Relaxed structures from a DFT study of an O vacancy near the interface of SiO2 on the polar faces of GaN

They can include metastable forms and reference structures, such as a clean host or a free molecule. Learned potentials proposed many of the starting structures, and made any amorphous part.

A periodic cell (Ga158H12N150O145Si66, charge +1, net moment 1 μB), relaxed in HSE06:
531
Lattice="11.0371 11.4701 0 -11.9201 11.4701 0 0.483 -0.349 25.1699" pbc="T T T"
N -9.18 8.863 0.446
N 2.291 8.896 0.423
N -3.022 7.215 0.533
N -3.474 18.699 0.506
N -6.889 11.128 0.616
N 4.59 11.145 0.619
N -2.095 4.204 0.714
N 3.216 5.763 0.709
N 0.117 6.511 0.719
N -6.073 8.027 0.702
N 5.397 8.04 0.686
N -2.546 15.673 0.705
N 2.776 17.218 0.731
N -0.329 17.966 0.726
N -0.772 9.59 0.827
N 7.715 10.374 0.85
N 1.453 11.959 0.824
N -5.68 16.372 0.75
N 5.806 16.37 0.763
N -1.215 21.051 0.831
N -1.168 1.207 0.913
N 1.007 3.49 0.854
N -3.764 10.367 0.857
N -10.036 11.944 0.857
N -1.617 12.676 0.912
N -4.73 13.412 0.906
N 6.755 13.417 0.912
N 0.563 14.958 0.857
N -7.816 14.211 0.973
N 3.664 14.209 0.978
Ga -7.412 9.363 1.232
Ga 4.069 9.378 1.226
Ga -3.465 5.445 1.288
Ga 1.876 7.089 1.268
Ga -1.23 7.76 1.268
Ga -4.287 8.562 1.341
Ga 7.191 8.568 1.328
Ga -10.455 10.104 1.327
Ga 1.018 10.125 1.326
Ga -3.913 16.925 1.267
Ga 1.433 18.548 1.276
Ga -1.672 19.224 1.258
Ga -2.501 2.451 1.448
Ga 2.76 4.018 1.436
Ga -0.355 4.762 1.369
Ga 4.992 6.225 1.372
Ga -5.168 11.6 1.397
Ga 6.319 11.608 1.402
Ga -8.207 12.371 1.36
Ga 3.274 12.377 1.377
Ga -2.953 13.923 1.445
Ga 2.315 15.482 1.45
Ga -0.805 16.227 1.372
Ga 4.55 17.689 1.386
Ga 0.561 1.722 1.505
Ga -2.034 10.908 1.506
Ga 9.452 10.907 1.498
Ga 0.114 13.194 1.497
Ga -6.047 14.675 1.53
Ga 5.434 14.673 1.537
N 1.893 7.068 3.244
N -1.233 7.793 3.249
N -7.393 9.33 3.227
N 4.083 9.336 3.218
N -1.676 19.26 3.244
N -0.335 4.743 3.322
N -3.424 5.509 3.269
N -6.498 6.27 3.322
N 4.979 6.274 3.309
N -4.295 8.549 3.288
N 7.182 8.552 3.277
N -10.462 10.083 3.285
N 1.016 10.091 3.277
N -8.247 12.375 3.336
N 3.229 12.375 3.341
N -0.781 16.207 3.325
N -3.868 16.982 3.254
N 1.45 18.53 3.255
N 0.579 1.694 3.422
N -2.53 2.453 3.396
N 2.761 3.997 3.367
N -2.068 10.86 3.423
N 9.413 10.86 3.419
N -5.174 11.604 3.352
N 6.305 11.606 3.354
N 0.136 13.161 3.415
N -2.975 13.923 3.392
N -6.058 14.677 3.44
N 5.421 14.676 3.447
N 2.319 15.462 3.378
Ga 3.211 5.788 3.947
Ga 0.116 6.54 3.908
Ga -2.977 7.275 3.945
Ga -6.072 8.062 3.931
Ga 5.408 8.065 3.922
Ga -9.136 8.828 3.936
Ga 2.343 8.834 3.932
Ga -0.328 18.007 3.906
Ga -3.42 18.745 3.936
Ga -1.183 21.023 3.948
Ga -1.193 1.184 4.028
Ga 0.996 3.49 3.998
Ga -2.105 4.255 3.97
Ga -5.168 5.011 3.989
Ga -0.743 9.556 3.951
Ga -3.851 10.328 3.978
Ga 7.633 10.328 3.973
Ga -6.941 11.092 3.965
Ga 4.54 11.094 3.966
Ga -10.014 11.861 3.968
Ga 1.462 11.865 3.973
Ga -1.638 12.656 4.027
Ga -4.736 13.385 4.012
Ga 6.747 13.387 4.016
Ga -7.843 14.165 4.002
Ga 3.637 14.167 4.011
Ga 0.551 14.958 4
Ga -2.553 15.726 3.965
Ga -5.611 16.483 3.978
Ga 2.768 17.255 3.955
N 0.994 3.471 5.927
N -2.11 4.253 5.917
N -5.177 5.01 5.933
N 3.224 5.773 5.891
N 0.124 6.531 5.877
N -2.976 7.284 5.904
N -6.057 8.056 5.9
N 5.421 8.059 5.891
N -9.131 8.834 5.895
N 2.346 8.837 5.889
N -0.734 9.564 5.9
N -3.848 10.329 5.929
N 7.633 10.33 5.925
N -6.937 11.096 5.926
N 4.542 11.097 5.925
N -10.028 11.858 5.919
N 1.449 11.859 5.92
N -4.751 13.392 5.945
N 6.731 13.394 5.949
N 0.551 14.939 5.928
N -2.554 15.722 5.912
N -5.62 16.481 5.923
N 2.784 17.24 5.897
N -0.319 17.999 5.876
N -3.419 18.754 5.896
N -1.176 21.033 5.898
N -1.638 12.641 5.97
N 9.842 12.641 5.972
N -7.847 14.171 5.95
N 3.632 14.171 5.957
Ga -0.333 4.739 6.531
Ga 1.903 7.046 6.503
Ga -1.212 7.797 6.537
Ga -2.068 10.826 6.544
Ga 9.413 10.825 6.543
Ga -2.986 13.929 6.535
Ga 8.497 13.93 6.539
Ga -0.777 16.208 6.528
Ga 1.461 18.514 6.505
Ga -1.653 19.267 6.534
Ga 0.593 1.68 6.564
Ga 2.747 4.002 6.553
Ga -3.428 5.516 6.595
Ga 4.98 6.279 6.566
Ga -4.295 8.552 6.573
Ga 7.185 8.553 6.564
Ga -7.37 9.317 6.575
Ga 4.109 9.317 6.57
Ga 1.011 10.087 6.573
Ga -5.169 11.605 6.568
Ga 6.313 11.605 6.565
Ga -8.272 12.37 6.554
Ga 3.206 12.37 6.555
Ga 0.148 13.15 6.566
Ga -6.066 14.694 6.551
Ga 5.414 14.694 6.558
Ga 2.304 15.473 6.556
Ga -3.871 16.986 6.587
Ga 4.538 17.748 6.575
Ga 0.57 21.557 6.571
N 1.925 7.046 8.429
N 1.485 18.515 8.431
N 0.606 1.67 8.519
N 2.717 4.011 8.493
N -0.34 4.717 8.474
N 4.987 6.272 8.528
N -1.218 7.798 8.49
N -4.285 8.556 8.537
N 7.197 8.557 8.528
N -7.352 9.314 8.55
N 4.125 9.315 8.544
N 1.014 10.092 8.546
N -2.047 10.81 8.492
N 9.435 10.81 8.492
N -5.158 11.608 8.523
N 6.322 11.609 8.519
N -8.278 12.372 8.504
N 3.199 12.372 8.504
N 0.163 13.138 8.519
N -3.002 13.924 8.461
N 8.48 13.926 8.465
N -6.078 14.698 8.497
N 5.402 14.7 8.504
N 2.274 15.482 8.495
N -0.782 16.185 8.47
N -3.89 16.98 8.548
N 4.545 17.742 8.538
N -1.658 19.269 8.487
N 0.573 21.563 8.545
N -3.448 5.509 8.557
Ga 0.156 6.521 8.998
Ga -1.655 12.643 9.007
Ga 9.827 12.644 9.007
Ga -0.285 17.989 8.994
Ga -2.108 4.222 9.13
Ga 2.331 8.795 9.134
Ga -6.934 11.132 9.121
Ga 4.546 11.133 9.115
Ga -4.759 13.417 9.125
Ga 6.723 13.418 9.124
Ga -7.872 14.199 9.057
Ga 3.606 14.2 9.055
Ga -2.551 15.691 9.12
Ga 1.889 20.265 9.135
Ga 0.975 3.462 9.18
Ga 3.213 5.772 9.169
Ga -2.97 7.283 9.196
Ga -6.02 8.023 9.208
Ga 5.461 8.024 9.194
Ga -0.734 9.544 9.2
Ga -3.808 10.34 9.163
Ga 7.674 10.34 9.158
Ga -10.014 11.865 9.219
Ga 1.463 11.865 9.22
Ga 0.532 14.93 9.179
Ga -5.657 16.453 9.23
Ga 5.821 16.456 9.241
Ga 2.771 17.243 9.178
Ga -3.409 18.752 9.188
Ga -1.171 21.013 9.201
N 0.219 6.52 10.863
N -1.688 12.652 10.882
N 9.794 12.653 10.884
N -7.932 14.226 10.942
N 3.544 14.228 10.937
N -0.22 17.987 10.859
N -2.124 4.206 11.07
N 3.227 5.764 11.093
N 2.374 8.799 11.084
N -3.739 10.366 11.111
N 7.743 10.366 11.104
N -6.946 11.147 11.104
N 4.535 11.148 11.097
N -4.797 13.422 11.073
N 6.684 13.424 11.072
N -2.566 15.672 11.058
N 2.784 17.234 11.104
N 1.93 20.268 11.079
N 0.896 3.431 11.203
N -2.971 7.268 11.173
N -5.999 8.046 11.232
N 5.486 8.048 11.213
N -0.689 9.486 11.24
N 0.454 14.896 11.2
N -5.702 16.42 11.24
N -3.409 18.736 11.165
N -1.124 20.953 11.244
N -9.991 11.875 11.275
N 1.487 11.873 11.275
N 5.774 16.425 11.255
Ga -7.355 9.337 11.463
Ga 4.131 9.337 11.45
Ga -0.377 4.845 11.601
Ga -3 13.882 11.65
Ga -0.818 16.309 11.591
Ga 0.437 1.574 11.684
Ga -1.133 7.597 11.659
Ga -1.94 10.908 11.661
Ga 9.542 10.905 11.661
Ga -5.123 11.626 11.693
Ga 6.359 11.627 11.685
Ga -8.175 12.514 11.724
Ga 3.304 12.514 11.714
Ga -0.008 13.042 11.69
Ga 8.482 13.881 11.654
Ga -6.201 14.585 11.714
Ga 5.277 14.587 11.708
Ga -1.572 19.064 11.653
Ga 2.716 3.996 11.78
Ga -3.461 5.449 11.772
Ga 1.894 6.997 11.77
Ga 2.271 15.464 11.78
Ga -3.901 16.916 11.758
Ga 1.449 18.47 11.773
Ga 4.919 6.261 11.939
Ga -4.21 8.617 11.878
Ga 7.274 8.616 11.865
Ga 1.094 10.032 11.905
Ga 0.661 21.503 11.916
Ga 4.468 17.731 11.971
O -1.292 17.503 13.045
O -0.855 6.054 13.056
O -0.945 11.813 13.166
O 10.525 11.792 13.166
O -7.044 13.516 13.205
O 4.435 13.514 13.189
H 2.726 3.923 13.31
H 1.671 6.93 13.284
H 2.278 15.388 13.309
H 1.223 18.422 13.287
O -5.267 11.306 13.436
O 6.212 11.304 13.427
O -2.969 13.46 13.413
O 8.509 13.452 13.415
O -3.735 16.77 13.549
O -3.293 5.318 13.567
O -4.071 8.939 13.672
O 7.415 8.94 13.657
O -9.92 9.791 13.651
O 1.461 9.752 13.657
O 4.818 6.351 13.768
O 4.346 17.806 13.805
Si -1.868 5.573 14.242
Si -2.086 12.399 14.23
Si 9.394 12.39 14.232
Si -2.316 17.039 14.229
Si -4.387 10.361 14.384
Si 7.09 10.355 14.374
O -2.955 11.111 14.714
O 8.51 11.116 14.726
Si -6.96 13.88 14.809
Si 4.511 13.889 14.787
O -1.323 4.233 14.936
O 3.192 8.059 14.865
Si 2.403 9.463 14.907
O 3.549 10.621 14.934
O -5.863 15.093 14.88
O 5.61 15.097 14.863
O 2.738 19.517 14.925
Si -9.059 9.472 14.957
O -7.895 10.604 15.045
O -1.784 15.713 14.959
Si 3.95 6.649 15.09
Si 3.472 18.096 15.132
O 2.828 5.475 15.293
O -1.851 6.786 15.318
O -8.403 14.373 15.348
O 3.062 14.362 15.322
O 2.341 16.924 15.312
O -2.299 18.28 15.269
O -0.885 1.667 15.448
O -1.353 13.138 15.465
O 0.987 3.49 15.663
O 6.117 10.231 15.682
O -5.32 10.253 15.716
O -6.483 12.662 15.745
O 4.983 12.657 15.713
O 0.527 14.934 15.664
Si -0.578 3.19 15.91
Si 2.493 4.019 15.91
Si 4.755 11.068 15.92
Si -1.041 14.662 15.923
Si 2.031 15.46 15.912
Si -6.687 11.072 16.014
O -4.557 17.299 16.03
O -4.131 5.828 16.052
Si -5.148 15.774 16.163
Si 6.332 15.76 16.153
O 1.576 9.498 16.291
O 1.088 20.983 16.29
Si -3.4 18.391 16.43
O 4.788 6.772 16.516
Si -2.968 6.909 16.464
O -6.754 6.692 16.583
O -3.255 8.498 16.693
O 8.188 8.495 16.66
O 7.475 14.748 16.668
O -4.018 14.766 16.708
O -0.936 9.852 16.848
O -1.412 21.296 16.848
O 5.187 15.836 17.301
O -6.299 15.906 17.303
O -1.125 3.336 17.448
O 4.256 10.791 17.444
O 2.588 4.153 17.496
Si 0.515 9.472 17.462
Si -2.412 9.625 17.499
Si 9.034 9.614 17.484
O -7.109 10.803 17.549
O -1.57 14.811 17.466
O 2.153 15.53 17.501
Si 0.06 21.019 17.499
O 8.115 10.932 17.669
O -3.299 10.953 17.716
Si 5.278 5.933 17.836
O -2.407 6.434 17.905
Si 4.786 17.301 17.883
O -2.804 17.917 17.856
Si -2.655 3.169 18.011
Si -3.099 14.682 18.043
O 0.493 8.03 18.217
O 0.097 19.605 18.311
O -10.553 10.762 18.501
O 0.999 10.625 18.561
O -4.929 6.348 18.715
O 6.602 6.427 18.68
O -3.349 13.298 18.818
O 8.136 13.253 18.78
Si 2.777 4.842 18.916
O 4.059 5.841 18.896
Si 4.46 11.343 18.933
Si 2.24 16.238 18.926
O -1.995 9.184 19.013
O 9.395 9.184 19.008
Si -3.803 11.774 19.033
Si 7.597 11.753 18.974
O 3.608 17.11 18.975
O -3.143 4.296 19.076
Si -3.397 5.894 19.071
Si -6.929 11.23 19.096
O -3.561 15.831 19.097
Si -3.783 17.439 19.057
O 6.002 11.688 19.153
O 3.609 12.701 19.156
O 0.995 17.225 19.208
O 1.484 5.754 19.295
O -5.366 11.591 19.304
O -7.782 12.588 19.348
Si 0.9 7.221 19.561
Si 0.554 18.734 19.6
O 2.995 3.611 19.908
O 2.243 14.972 19.937
O -7.409 9.979 20.035
O 3.903 10.16 19.969
Si -10.687 11.3 20.027
Si 0.924 11.079 20.093
O 1.727 1.359 20.229
O 2.109 8.127 20.194
O 1.847 19.457 20.244
Si 9.469 10.101 20.348
O 8.184 11.074 20.326
O -3.024 11.185 20.342
Si -8.719 13.531 20.282
Si 2.79 13.514 20.294
Si -1.939 10.011 20.4
O -3.319 18.104 20.442
O -2.94 6.514 20.483
O 10.73 11.1 20.456
O 1.495 12.497 20.545
O -0.327 7.098 20.615
O -0.49 10.719 20.712
O -0.684 18.583 20.655
Si -8.593 9.321 20.942
Si 2.873 9.339 20.876
O -9.78 10.413 21.017
Si -1.785 7.276 21.307
Si -2.147 18.834 21.293
O -2.123 8.85 21.474
O -2.41 20.425 21.469
O 3.723 13.727 21.575
O -7.963 13.67 21.697
O 3.188 8.97 22.39
O -6.557 11.526 22.359
O 4.875 11.518 22.387
O -8.238 8.902 22.475
O -1.839 6.72 22.84
Si -7.087 12.957 22.829
Si 4.438 12.994 22.817
O -2.284 18.239 22.816
O -5.747 8.958 23.421
O 5.672 8.984 23.406
O 4.937 4.543 23.491
O 2.332 5.081 23.544
O 1.136 7.681 23.497
O 4.477 15.928 23.533
O -0.866 16.081 23.545
O 0.68 19.121 23.529
O -1.682 2.252 23.625
O -0.407 4.611 23.558
O -5.893 13.743 23.594
O -2.146 13.721 23.619
O 5.653 13.723 23.593
O -3.559 15.911 23.646
O 1.892 16.515 23.573
O 1.124 1.187 23.744
O -3.102 4.438 23.66
O -4.51 6.561 23.677
O 6.953 6.591 23.653
O 0.648 12.666 23.733
O 4.241 6.963 23.796
Si 2.292 8.732 23.792
O 8.29 8.654 23.825
O 1.713 10.266 23.785
Ga -5.88 10.697 23.799
O -1.579 10.654 23.827
Ga 5.609 10.72 23.817
O 9.908 10.663 23.84
O -4.134 11.213 23.817
O 7.349 11.234 23.811
O 3.842 18.375 23.815
Si 1.849 20.171 23.793
Ga 0.77 5.92 23.939
O -3.15 8.624 23.858
O -9.816 10.206 23.873
O 3.212 12.643 23.89
Ga 0.328 17.371 23.939
Si -3.409 18.538 23.938
Si -2.958 7.037 23.971
O -8.218 12.507 23.968
Ga -5.32 15.502 23.972
Ga 6.174 15.502 23.989
Ga -0.621 0.904 24.111
Si -1.676 3.786 24.064
Si 3.775 5.419 24.084
Si -5.744 7.562 24.105
Si 5.719 7.585 24.09
Ga -1.093 12.372 24.116
Si -2.133 15.258 24.052
Si 3.339 16.853 24.108
Si 1.879 11.81 24.246
Si -3.038 10.162 24.261
Si 8.444 10.181 24.254
Si -9.604 11.752 24.271
H 1.496 3.081 25.002
H -0.363 9.363 24.984
H 1.058 14.564 25.005
H -0.785 20.824 24.987
H -4.277 13.03 25.052
H 7.206 13.037 25.058
H -7.249 13.876 25.13
H 4.214 13.882 25.134
